Relaxed point defects in Ca3Pt2Ge3 (Cmcm)

Each is one defect in a periodic cell, named by the atoms that it adds and removes. Nearby atoms may have rearranged, and its site needn't be the most stable one. Unless it was free, the lattice is the bulk crystal's, which may come from another functional.

One Pt vacancy (Ca30Ge30Pt19), relaxed in PBEsol:
79
Lattice="0 0 14.3825 0 10.5332 -14.3825 -10.867 15.7997 -14.3825" pbc="T T T"
Ge -8.689 22.375 -22.074
Ge -8.659 19.825 -21.087
Pt -6.547 18.944 -20.119
Ge -6.519 17.549 -17.978
Ca -8.663 19.676 -17.957
Ge -8.695 22.813 -17.993
Ca -8.674 16.685 -15.981
Ca -4.354 16.691 -15.989
Pt -6.519 18.921 -15.82
Ge -6.518 14.478 -14.883
Ge -8.692 19.755 -14.867
Ge -6.517 17.109 -13.868
Ge -8.691 22.371 -13.88
Pt -6.523 12.667 -12.939
Pt -2.177 12.671 -12.928
Pt -8.691 17.937 -12.928
Ca -8.697 14.903 -12.786
Ca -4.347 14.898 -12.767
Ge 0 8.781 -10.808
Ca -4.343 11.931 -10.776
Ge -6.531 14.038 -10.795
Ca -6.525 17.198 -10.776
Ge -8.687 19.301 -10.764
Ca -8.705 22.457 -10.787
Ca -2.178 9.629 -8.811
Ca -6.491 9.653 -8.815
Ca -8.689 14.896 -8.811
Ca -4.376 14.92 -8.815
Pt 0 7.392 -8.654
Pt -6.514 12.684 -8.627
Pt -2.149 12.7 -8.564
Pt -8.718 17.967 -8.564
Ge -4.34 11.865 -7.68
Ge -6.527 17.132 -7.68
Ge -4.353 9.225 -6.681
Ge 0 9.236 -6.712
Ge -6.514 14.492 -6.681
Pt -2.173 8.399 -5.768
Pt -8.694 13.666 -5.768
Pt -4.32 13.678 -5.736
Ca 0 6.132 -5.594
Ca -6.515 11.441 -5.581
Ca -2.109 11.475 -5.578
Ca -8.758 16.741 -5.578
Ca -4.352 16.708 -5.581
Ca -2.204 3.877 -3.574
Ge -2.172 7.013 -3.61
Ca -4.341 9.133 -3.598
Ca 0 9.139 -3.616
Ge -4.348 12.282 -3.596
Ca -6.526 14.4 -3.598
Ca 0 6.163 -1.613
Ca -6.513 11.425 -1.606
Ca -2.193 11.419 -1.598
Pt 0 3.137 -1.424
Pt -2.174 8.382 -1.441
Pt -8.693 13.649 -1.441
Pt -4.348 13.655 -1.438
Ge -2.175 3.955 -0.485
Ge -4.349 9.211 -0.5
Ge 0 9.214 -0.525
Ge 0 1.342 0.499
Ge -2.176 6.571 0.503
Ge -4.35 11.843 0.515
Pt -4.344 7.401 1.444
Pt 0 7.408 1.423
Ca 0 4.366 1.626
Ca -6.52 9.631 1.616
Ca -2.17 9.637 1.596
Ca 0 1.395 3.588
Ge -2.18 3.501 3.618
Ca -2.162 6.657 3.596
Ge -4.336 8.771 3.588
Ca 0 4.348 5.617
Pt -4.353 7.418 5.755
Ge 0 1.21 6.62
Ge -2.178 6.575 6.691
Ge -2.208 4.025 7.678
Ge 0 1.741 10.885
